Relaxed structures: amorphous Ge35As34Se31

A learned potential made each cell by melting and quenching, and DFT then relaxed it at 0 K.

A cell of the glass, with its volume free (34 As, 35 Ge and 31 Se atoms), relaxed in r2SCAN+rVV10:
100
Lattice="13.7908 0 0 0 13.7908 0 0 0 13.7908" pbc="T T T"
Ge 11.483 8.424 0.004
Se 0.051 8.784 0.237
Se 9.201 11.868 0.154
Se 2.835 0.746 0.302
Ge 9.386 0.951 0.398
Ge 7.035 10.802 0.354
Ge 4.951 1.59 0.998
As 7.069 6.934 0.993
Ge 12.986 2.331 1.306
Ge 2.388 4.057 1.54
Ge 9.463 6.584 1.574
Se 3.653 7.814 1.609
Ge 12.424 11.831 1.56
Se 11.641 0.421 1.925
Se 4.727 3.77 1.903
Se 13.467 6.052 1.961
Se 10.344 8.785 2.072
As 1.481 1.829 2.174
As 6.177 0.283 2.689
Ge 6.455 10.573 2.742
Ge 12.321 4.113 2.943
Se 0.821 11.773 2.858
Se 8.168 3.455 3.2
As 4.627 12.185 3.196
As 1.67 5.612 3.267
Ge 5.277 8.347 3.251
Ge 10.02 4.941 3.386
Ge 9.092 1.28 3.922
Ge 1.949 13.775 3.917
Se 6.169 6.215 3.998
As 8.467 11.204 4.032
Ge 0.549 3.575 4.253
Se 0.745 8.54 4.466
Ge 5.514 0.982 4.947
As 8.221 8.88 4.86
Se 11.229 2.008 5.002
As 4.303 9.526 5.187
Ge 0.46 10.866 5.246
Se 3.97 2.693 5.445
Se 0.251 0.56 5.601
Se 11.55 11.119 5.583
As 4.891 12.501 5.67
As 9.834 5.635 5.824
Ge 2.47 8.112 6.018
Ge 7.393 12.368 5.996
Se 7.685 1.104 6.091
Se 11.572 7.277 6.16
Ge 5.668 6.53 6.319
Ge 10.185 9.218 6.34
Se 13.705 4.572 6.437
As 3.286 5.847 6.392
Ge 11.339 3.765 6.598
As 6.307 8.963 6.581
Ge 2.01 13.015 6.686
Ge 11.086 13.247 6.955
Ge 3.004 1.506 7.358
Se 6.912 4.91 7.574
Ge 1.15 3.143 8.046
Ge 8.931 12.16 7.968
Se 1.627 8.595 8.199
As 9.794 9.998 8.601
Ge 2.662 6.467 8.701
As 0.815 12.036 8.719
Se 11.124 3.16 8.895
As 4.387 12.68 9.05
Se 4.701 1.275 9.112
As 7.987 8.437 9.123
As 12.589 13.362 9.149
Ge 13.198 1.961 9.334
As 5.439 4.539 9.509
As 1.099 4.905 9.79
As 4.748 6.9 9.818
Se 6.097 9.723 10.1
As 8.295 13.165 10.173
Se 12.702 9.662 10.381
As 2.374 12.732 10.535
Ge 6.172 12.028 10.665
Se 9.46 7.461 10.784
As 7.215 5.543 10.959
As 2.573 10.338 11.2
Se 8.75 3.719 11.265
As 2.452 3.558 11.36
Ge 11.706 13.021 11.502
As 0.578 1.848 11.554
Ge 10.679 9.341 11.608
Ge 9.685 11.609 11.592
Se 10.763 1.308 12.136
As 3.992 6.554 12.136
Ge 0.325 10.256 12.184
Se 6.511 1.615 12.942
As 13.08 3.437 12.889
As 7.108 8.629 13
As 5.405 12.324 13.012
As 6.095 5.225 13.149
Se 13.554 12.5 13.08
As 1.349 4.853 13.206
Ge 4.661 8.586 13.31
As 3.544 10.769 13.411
As 8.154 3.321 13.533
Se 10.987 6.084 13.566

A cell of the glass, with its volume free (34 As, 35 Ge and 31 Se atoms), relaxed in r2SCAN+rVV10:
100
Lattice="13.835 0 0 0 13.835 0 0 0 13.835" pbc="T T T"
As 11.052 13.598 0.208
Ge 2.134 4.769 0.361
As 9.332 9.689 0.359
As 0.81 12.559 0.474
As 7.378 6.163 0.744
As 13.616 3.991 0.823
Ge 6.253 11.753 1.108
As 12.692 7.554 1.307
Se 3.779 8.064 1.398
Se 3.905 11.709 1.447
Se 7.157 0.134 1.526
Se 3.541 1.961 1.469
Se 12.909 11.307 1.719
Ge 4.122 5.335 1.826
Ge 10.591 4.862 1.916
Ge 6.177 8.018 1.866
As 13.721 1.755 1.956
Ge 10.446 8.24 1.965
As 7.63 10.009 2.129
Ge 11.283 1.157 2.193
Ge 0.419 9.229 2.603
Ge 5.404 1.28 2.741
As 12.868 5.501 2.676
As 8.921 6.428 2.655
Ge 10.063 2.952 3.247
Se 6.249 3.385 3.476
Se 2.595 5.449 3.675
Ge 13.221 12.451 3.99
Se 10.813 13.358 3.969
Se 6.113 7.268 4.149
Ge 10.794 9.119 4.179
Se 2.966 9.162 4.574
Se 5.816 11.953 4.57
Ge 4.562 0.149 4.746
As 12.962 10.041 4.689
Ge 8.161 2.852 4.778
As 2.23 13.16 4.76
As 11.882 3.245 4.859
Ge 3.923 6.86 5.254
Se 9.137 10.505 5.26
As 0.154 7.086 5.417
As 0.973 1.342 5.565
As 11.473 7.241 5.732
Ge 11.03 1.152 5.883
Ge 4.282 10.618 5.856
Se 8.322 4.929 5.971
Se 0.713 4.88 6.191
Ge 10.683 4.909 6.306
As 8.437 0.951 6.385
As 4.217 3.271 6.728
Se 13.076 0.256 6.912
As 5.374 1.065 6.914
As 2.533 12.038 6.932
As 8.422 8.984 6.953
Ge 12.382 9.311 7.128
Ge 5.989 9.632 7.315
Ge 2.383 1.883 7.537
As 0.872 8.359 7.455
As 10.476 12.515 8.057
As 3.686 13.745 8.342
Ge 13.649 4.811 8.381
Se 4.961 7.803 8.406
As 8.416 2.321 8.495
As 11.283 4.009 8.544
Ge 8.711 10.844 8.559
Se 6.439 11.534 8.826
Se 5.246 3.882 9.019
As 12.522 11.361 8.964
As 11.727 7.602 9.145
Se 1.093 2.946 9.318
Se 8.22 6.289 9.363
As 0.239 7.018 9.465
Ge 9.647 0.489 9.586
As 6.333 1.859 9.756
Ge 10.418 5.78 10.11
Ge 3.129 4.828 10.299
Ge 11.628 9.614 10.488
Ge 5.36 8.813 10.6
Se 13.733 12.717 10.634
Se 11.361 1.659 10.81
Se 9.25 10.081 10.798
Ge 7.737 8.016 10.92
Se 8.295 13.553 11.394
As 2.679 10.022 11.557
Se 4.852 6.61 11.85
Se 3.039 13.752 12.104
Se 2.704 3.285 12.256
Ge 0.537 11.143 12.289
As 10.924 6.294 12.493
Ge 9.761 1.205 12.551
Se 12.606 9.563 12.621
Se 6.23 11.306 12.587
Ge 3.151 7.934 12.89
Ge 3.913 11.708 12.868
Ge 4.612 1.719 13.038
Se 1.176 6.648 12.959
Ge 8.76 7.484 13.084
Se 8.543 3.147 13.221
As 13.33 0.677 13.504
As 10.782 4.043 13.453

A cell of the glass, with its volume free (34 As, 35 Ge and 31 Se atoms), relaxed in r2SCAN+rVV10:
100
Lattice="13.8489 0 0 0 13.8489 0 0 0 13.8489" pbc="T T T"
Se 9.392 8.341 0.001
Se 0.927 12.238 0.428
Se 0.464 7.828 0.662
Se 3.743 1.07 0.821
Se 5.567 7.722 0.79
Se 11.236 10.744 1.039
Ge 10.42 6.481 1.147
Ge 13.429 1.794 1.208
Se 2.604 4.652 1.475
Ge 5.438 4.864 1.647
Ge 1.587 0.36 1.742
As 2.439 7.095 1.833
As 8.715 4.894 1.886
Ge 13.06 11.798 2.011
As 12.693 4.034 2.083
As 10.381 3.023 2.32
Se 7.575 11.269 2.322
Se 12.034 0.213 2.579
Ge 9.489 9.704 2.718
Se 6.466 2.714 2.903
As 3.557 11.955 2.914
Se 11.72 7.273 3.003
Ge 4.502 1.56 3.057
As 4.062 9.786 3.774
Se 2.486 2.449 4
As 1.303 6.897 4.034
As 1.576 12.938 4.216
As 8.244 5.43 4.31
As 13.843 11.09 4.257
As 5.009 13.279 4.332
As 8.882 13.827 4.387
Ge 1.725 9.315 4.47
Ge 7.16 12.033 4.516
Ge 13.403 0.912 4.729
As 9.649 3.432 4.792
Ge 10.436 6.426 4.826
Se 7.39 8.393 5.049
Se 13.151 3.361 5.21
Se 10.762 10.324 5.173
Se 3.282 6.326 5.29
Ge 10.011 12.479 6.04
Ge 9.551 8.376 6.057
As 8.54 1.667 6.173
As 11.327 4.535 6.242
Ge 4.421 10.398 6.18
Ge 2.662 2.919 6.369
Ge 6.919 10.278 6.511
Se 5.017 2.566 6.616
Ge 1.477 5.136 6.623
Se 12.052 13.7 6.585
As 4.539 12.84 6.721
Ge 2.142 13.026 6.672
As 2.248 9.297 6.921
Ge 10.77 1.875 7.5
Se 1.354 1.236 7.554
As 0.858 11.166 7.662
As 8.243 5.896 8.004
Se 5.869 6.179 8.026
As 8.852 8.264 8.434
Ge 9.399 12.307 8.439
Ge 5.478 3.861 8.544
Se 12.623 7.512 8.926
Ge 2.128 4.875 9.066
As 11.441 11.025 9.066
As 7.144 11.705 9.099
Se 7.421 2.773 9.352
As 10.142 0.476 9.569
Se 4.17 10.241 9.761
Se 2.462 7.137 9.932
Ge 1.91 11.07 9.867
As 12.375 13.235 9.865
As 3.787 3.429 10.2
Se 0.17 3.904 10.164
Se 10.688 4.148 10.172
As 10.559 7.694 10.165
Ge 8.386 4.775 10.269
Ge 0.323 7.675 10.754
Se 2.464 13.186 10.845
As 6.519 13.455 10.893
As 10.664 10.018 11.127
Ge 8.206 10.552 11.069
Se 6.775 8.522 11.172
Ge 4.522 12.06 11.346
Se 0.586 9.94 11.54
As 1.228 2.454 11.792
As 4.253 5.17 11.887
Ge 9.745 13.729 12.036
Ge 11.043 3.22 12.34
As 12.13 13.098 12.327
Ge 4.39 8.804 12.508
Ge 12.871 1.605 12.681
As 7.778 12.355 12.742
As 7.843 4.93 12.771
Ge 0.116 6.184 12.768
Ge 2.034 4.577 12.942
Se 9.177 1.933 13.121
As 5.746 3.707 13.213
Ge 7.335 7.293 13.186
Se 4.71 11.041 13.468
Ge 11.971 5.017 13.748

A cell of the glass, with its volume free (34 As, 35 Ge and 31 Se atoms), relaxed in r2SCAN+rVV10:
100
Lattice="13.8071 0 0 0 13.8071 0 0 0 13.8071" pbc="T T T"
Ge 7.176 2.67 0.122
Se 12.283 1.536 0.179
As 6.069 4.902 0.326
As 8.061 6.329 0.296
As 2.037 6.591 0.629
Ge 5.641 11.533 0.621
Se 9.605 12.538 0.566
As 2.306 13.645 0.647
Se 12.137 5.1 0.712
Ge 11.215 10.506 0.706
Ge 0.65 4.65 1.16
Se 5.833 9.265 1.305
As 0.399 8.263 1.474
As 2.095 10.031 1.652
As 0.714 12.089 1.815
Ge 7.975 1.723 2.356
As 4.512 2.594 2.4
Ge 3.773 0.25 2.543
Se 9.407 3.656 2.596
Se 5.808 12.741 2.647
As 0.668 2.773 2.698
As 10.653 10.045 3.113
Ge 9.018 13.229 3.078
Se 11.589 13.767 3.188
Se 4.715 7.169 3.669
As 11.798 7.923 3.696
Ge 12.533 11.531 3.785
As 2.753 3.264 3.966
As 9.564 6.966 4.02
As 6.165 1.895 4.128
Se 12.904 3.607 4.318
As 2.339 0.019 4.502
Se 0.958 6.467 4.58
Ge 3.175 5.61 4.695
Se 6.919 10.001 4.675
Se 2.53 11.389 4.682
Ge 8.969 3.79 4.915
Ge 11.967 1.548 5.128
As 6.552 4.099 5.12
Ge 5.509 8.32 5.578
Ge 8.713 8.663 5.578
Se 9.64 1.674 5.835
Se 10.266 5.544 5.867
Ge 12.624 8.867 5.944
Ge 13.646 11.19 5.977
As 3.379 1.7 6.324
As 13.669 0.188 6.35
As 10.05 12.279 6.594
Se 5.637 12.318 6.676
Ge 3.525 11.159 6.816
Ge 0.835 5.696 6.931
Se 7.217 7.202 6.918
Ge 10.505 9.826 6.913
As 3.396 5.821 7.133
Se 3.871 8.876 7.24
As 6.56 3.809 7.62
As 6.971 1.39 7.677
As 1.367 1.557 7.77
Se 13.25 7.475 7.822
Ge 4.757 0.437 7.909
Ge 11.921 13.267 7.957
Se 11.939 3.168 8.059
As 4.118 3.71 8.099
Ge 0.46 3.746 8.553
Ge 6.706 11.061 8.625
Se 2.151 11.893 8.6
As 8.799 12.383 8.783
Se 9.828 8.944 9.1
Ge 7.271 8.544 9.217
Se 12.542 11.439 9.349
As 11.542 1.353 9.577
As 8.327 0.847 9.687
As 3.576 13.377 9.861
Se 7.321 5.093 10.325
Se 2.151 6.45 10.276
Ge 10.339 11.087 10.479
Ge 3.172 4.118 10.613
As 5.308 11.782 10.56
As 13.705 0.687 10.716
Se 10.892 5.812 10.865
Ge 6.828 13.582 11.349
Ge 5.323 5.206 11.719
Se 4.882 7.584 11.765
As 0.649 10.548 11.897
Se 8.013 9.859 11.995
Ge 8.923 5.156 12.077
Ge 13.498 2.618 12.235
Ge 12.666 4.95 12.193
Ge 0.806 6.481 12.21
As 12.013 13.563 12.356
Se 5.548 1.399 12.573
Se 9.257 2.898 12.788
Ge 13.465 8.561 12.91
Se 11.055 8.692 12.939
As 2.706 10.007 13.103
Ge 7.648 11.969 13.075
As 3.702 12.235 13.071
Se 1.791 3.308 13.206
Ge 6.679 8.193 13.157
Ge 13.196 11.781 13.607

A cell of the glass, with its volume free (34 As, 35 Ge and 31 Se atoms), relaxed in r2SCAN+rVV10:
100
Lattice="13.7823 0 0 0 13.7823 0 0 0 13.7823" pbc="T T T"
As 11.037 5.12 0.12
Se 2.728 1.188 0.161
Ge 11.974 7.451 0.208
Ge 5.05 3.23 0.347
As 1.607 11.234 0.446
Se 8.383 11.897 0.355
Se 3.805 7.887 0.508
As 10.345 9.028 1.164
As 4.037 11.258 1.339
Se 0.216 7.657 1.473
Ge 7.334 6.866 1.607
As 6.152 0.916 1.798
Se 7.085 4.462 1.809
Ge 3.936 13.641 1.773
Ge 13.33 3.315 1.982
Se 3.534 4.304 2.069
Ge 11.259 13.395 2.129
Ge 1.967 2.367 2.171
Se 10.073 1.654 2.534
Ge 0.295 11.146 2.504
As 5.719 8.263 2.85
Ge 11.866 9.974 2.85
As 9.334 7.491 2.888
Se 13.546 13.456 2.986
Se 0.393 5.134 3.475
Se 10.273 11.702 3.452
As 7.807 9.317 3.632
Ge 5.485 4.042 3.712
Se 2.906 0.511 3.841
As 6.816 13.332 3.764
Se 1.718 10.406 4.278
Ge 8.681 1.057 4.402
Ge 5.076 6.443 4.454
Ge 5.148 1.349 4.712
Se 12.056 8.654 4.839
Se 10.629 5.171 4.912
As 2.869 7.223 5.25
Ge 12.886 4.549 5.324
As 7.744 3.07 5.487
Se 13.014 2.203 5.56
Ge 13.597 10.248 5.781
Ge 7.447 8.868 5.999
As 10.115 0.058 6.173
Ge 12.953 12.701 6.206
Se 2.856 3.211 6.293
As 8.003 11.851 6.373
Se 6.441 6.737 6.482
Se 5.884 10.621 6.638
As 9.597 4.104 6.793
Ge 2.211 5.465 6.815
Ge 11.112 2.133 6.965
Se 1.593 13.044 7.032
Se 5.03 0.404 7.144
Se 13.641 5.706 7.252
Ge 4.147 8.085 7.327
As 9.335 9.879 7.256
Ge 7.112 1.676 7.446
Ge 2.771 10.715 7.425
Se 0.717 9.305 7.794
As 8.591 13.61 8.122
Ge 4.087 2.406 8.198
Se 11.573 12.002 8.351
Se 3.376 6.06 8.8
Se 6.2 3.356 8.87
As 11.827 2.318 9.307
Ge 12.125 9.727 9.306
Ge 8.154 9.768 9.419
Ge 1.993 13.356 9.407
Se 6.86 7.767 9.666
Se 3.381 11.453 9.712
As 9.486 2.834 9.986
Ge 12.087 13.731 9.994
As 1.285 3.336 10.075
As 3.061 1.664 10.275
As 6.935 11.708 10.34
As 9.955 5.263 10.452
As 4.842 8.662 10.658
Se 9.908 9.672 11.123
Ge 2.267 5.42 11.172
Ge 13.432 10.688 11.231
As 0.365 13.083 11.166
As 1.05 8.529 11.37
As 12.567 7.605 11.584
As 12.146 5.028 11.682
Se 6.975 1.164 11.837
Ge 8.942 11.759 11.805
As 10.451 13.668 11.835
Se 4.64 4.753 11.886
Ge 13.525 2.819 12.018
As 6.116 10.215 12.177
Ge 9.229 2.069 12.43
Ge 5.185 7.033 12.492
As 8.792 5.139 12.666
As 4.574 12.042 12.818
As 7.646 7.391 13.023
As 12.396 10.861 13.43
As 12.145 13.278 13.588
Ge 6.584 13.372 13.577
Ge 1.625 8.796 13.711
Se 0.787 4.212 13.767

A cell of the glass, with its volume free (34 As, 35 Ge and 31 Se atoms), relaxed in r2SCAN+rVV10:
100
Lattice="13.7978 0 0 0 13.7978 0 0 0 13.7978" pbc="T T T"
As 9.864 6.013 0.057
Ge 9.851 12.189 0.304
Ge 1.765 6.97 0.374
As 1.893 9.491 0.367
Ge 8.899 9.885 0.529
As 13.276 10.113 0.516
Se 1.349 13.067 0.547
Se 4.131 6.487 0.767
Se 12.331 7.92 0.834
As 1.846 3.023 0.942
Ge 4.863 12.743 1.196
Ge 3.055 0.838 1.444
Ge 10.036 7.957 1.598
Se 6.817 10.207 1.646
Ge 3.522 4.537 1.974
Ge 7.32 4.773 1.997
Se 12.734 4.852 1.992
Se 6.708 0.247 2.212
As 5.495 3.136 2.294
Se 9.307 3.532 2.419
Se 12.235 0.475 2.688
Ge 0.081 6.926 2.704
Ge 10.297 12.83 2.748
Ge 0.427 12.965 2.688
As 0.504 3.361 3.035
Ge 2.052 9.465 3.089
As 6.854 6.886 3.268
Se 4.059 10.778 3.609
As 1.98 5.244 3.774
Ge 7.602 10.688 3.846
Se 0.166 10.905 3.833
Se 2.13 0.486 3.897
Ge 10.233 8.043 4.055
As 10.089 10.616 4.056
Ge 7.082 13.059 4.301
As 9.197 0.572 4.421
Ge 5.625 3.615 4.681
Ge 9.394 4.503 4.664
Se 5.168 5.991 4.71
Se 12.341 7.455 4.867
Ge 3.337 12.445 5.086
As 8.284 7.143 5.288
Se 11.329 3.355 5.503
As 6.71 9.233 5.558
Se 7.638 2.929 5.71
Se 5.34 13.491 5.939
As 3.885 2.676 6.104
Ge 2.51 4.72 6.11
Se 12.552 0.067 6.151
Se 1.948 9.005 6.497
Ge 9.973 11.269 6.45
As 10.197 13.716 6.635
Ge 11.947 5.343 6.797
Se 0.37 3.796 6.914
Ge 1.889 11.397 6.906
As 7.562 10.869 7.171
Se 11.88 10.271 7.509
As 5.469 7.032 7.579
Ge 13.357 12.158 7.606
Se 1.815 0.964 7.969
As 6.844 4.978 8
Ge 3.214 6.161 8.02
Ge 5.05 3.243 8.241
Se 9.536 7.922 8.423
Se 3.46 11.478 8.721
As 1.98 8.163 8.812
Se 13.478 7.373 8.892
Ge 1.46 3.157 9.005
Ge 7.72 9.335 9.063
Ge 3.52 0.008 9.325
As 5.759 1.072 9.252
Se 10.651 4.506 9.404
As 12.434 1.246 9.626
As 3.448 4.393 9.709
As 5.798 7.961 9.89
As 13.662 12.88 9.977
Ge 9.224 6.314 10.154
As 6.819 5.752 10.398
As 11.77 11.454 10.826
As 8.884 0.362 10.914
Se 8.018 2.614 10.887
As 8.243 10.847 10.942
As 0.127 2.692 10.978
Se 5.901 11.425 11.231
Ge 12.23 4.55 11.252
Ge 13.342 7.165 11.3
Se 2.974 0.505 11.571
As 5.227 1.651 11.616
Ge 11.128 0.925 11.651
Se 1.747 6.411 11.802
Se 1.891 10.358 11.82
Ge 13.366 9.782 11.871
As 10.136 7.644 11.983
As 7.967 8.81 12.35
Ge 5.969 13.338 12.756
As 11.986 12.766 12.935
Se 11.195 2.94 13.016
As 8.308 0.097 13.286
Ge 8.497 3.043 13.31
As 7.492 5.509 13.479
